Relaxed structures: Fm-3m Ir(111) on Pm-3m NbIr3(111)

4 cells of Ir(111) on 1 of NbIr3(111), with [01-1] along [10-1]; the film is strained by +1.4% and +1.4% in the plane and −0.6% along its normal. The learned potential PET-MAD placed the film on the substrate, for up to three pairs of terminations. DFT then relaxed up to 6 Å on each side of the interface, with the rest of the substrate held and the rest of the film rigid, and the same atoms of each slab alone.

The interface (Ir42Nb6), relaxed in r2SCAN+rVV10:
48
Lattice="5.4981 0 0 -2.7491 4.7615 0 0 0 38.4" pbc="T T F"
Nb 2.752 1.585 7.042
Ir 0.002 1.622 7.061
Ir -1.345 3.947 7.063
Ir 1.343 3.946 7.06
Ir 1.377 0.796 9.235
Ir 4.12 0.794 9.233
Nb -0.004 3.176 9.186
Ir 2.748 3.171 9.234
Nb 0 0 11.488
Ir 2.749 0 11.488
Ir -1.375 2.381 11.488
Ir 1.375 2.381 11.488
Ir 0.001 1.585 13.733
Nb 2.751 1.586 13.697
Ir -1.372 3.966 13.733
Ir 1.377 3.968 13.733
Ir 1.375 0.792 15.97
Ir 4.127 0.791 15.974
Nb 0.003 3.173 16.002
Ir 2.75 3.175 15.97
Ir 2.759 0.006 18.201
Ir 1.396 2.368 18.202
Ir 4.123 2.368 18.201
Nb -2.742 4.757 18.196
Ir 1.383 0.781 20.414
Ir 4.144 0.781 20.42
Ir 0.013 3.166 20.4
Ir 2.764 3.173 20.414
Ir -0.009 1.594 22.61
Ir -1.379 3.97 22.608
Ir 1.364 3.972 22.61
Ir 2.734 1.595 22.685
Ir 2.74 0.004 24.826
Ir 5.487 0.006 24.819
Ir 1.361 2.388 24.825
Ir 4.116 2.386 24.826
Ir 1.353 0.805 27.028
Ir 4.102 0.805 27.028
Ir -0.021 3.186 27.028
Ir 2.728 3.186 27.028
Ir -0.019 1.6 29.216
Ir 2.73 1.6 29.216
Ir -1.394 3.981 29.216
Ir 1.355 3.981 29.216
Ir 2.731 0.014 31.357
Ir 5.48 0.014 31.357
Ir 1.356 2.395 31.357
Ir 4.105 2.395 31.357

The strained slab of Fm-3m Ir(111) alone (Ir24), relaxed in r2SCAN+rVV10:
24
Lattice="5.4981 0 0 -2.7491 4.7615 0 0 0 24" pbc="T T F"
Ir 1.391 0.783 6.569
Ir 4.14 0.783 6.569
Ir 0.016 3.164 6.569
Ir 2.766 3.164 6.569
Ir -0.004 1.589 8.715
Ir 2.745 1.589 8.715
Ir -1.378 3.97 8.715
Ir 1.371 3.97 8.715
Ir 2.742 0.004 10.902
Ir 5.491 0.004 10.902
Ir 1.367 2.385 10.902
Ir 4.116 2.385 10.902
Ir 1.371 0.794 13.113
Ir 4.12 0.794 13.113
Ir -0.004 3.175 13.113
Ir 2.745 3.175 13.113
Ir -0.002 1.589 15.302
Ir 2.747 1.589 15.302
Ir -1.376 3.97 15.302
Ir 1.373 3.97 15.302
Ir -0.001 0.004 17.442
Ir 2.748 0.004 17.442
Ir -1.375 2.384 17.442
Ir 1.374 2.384 17.442
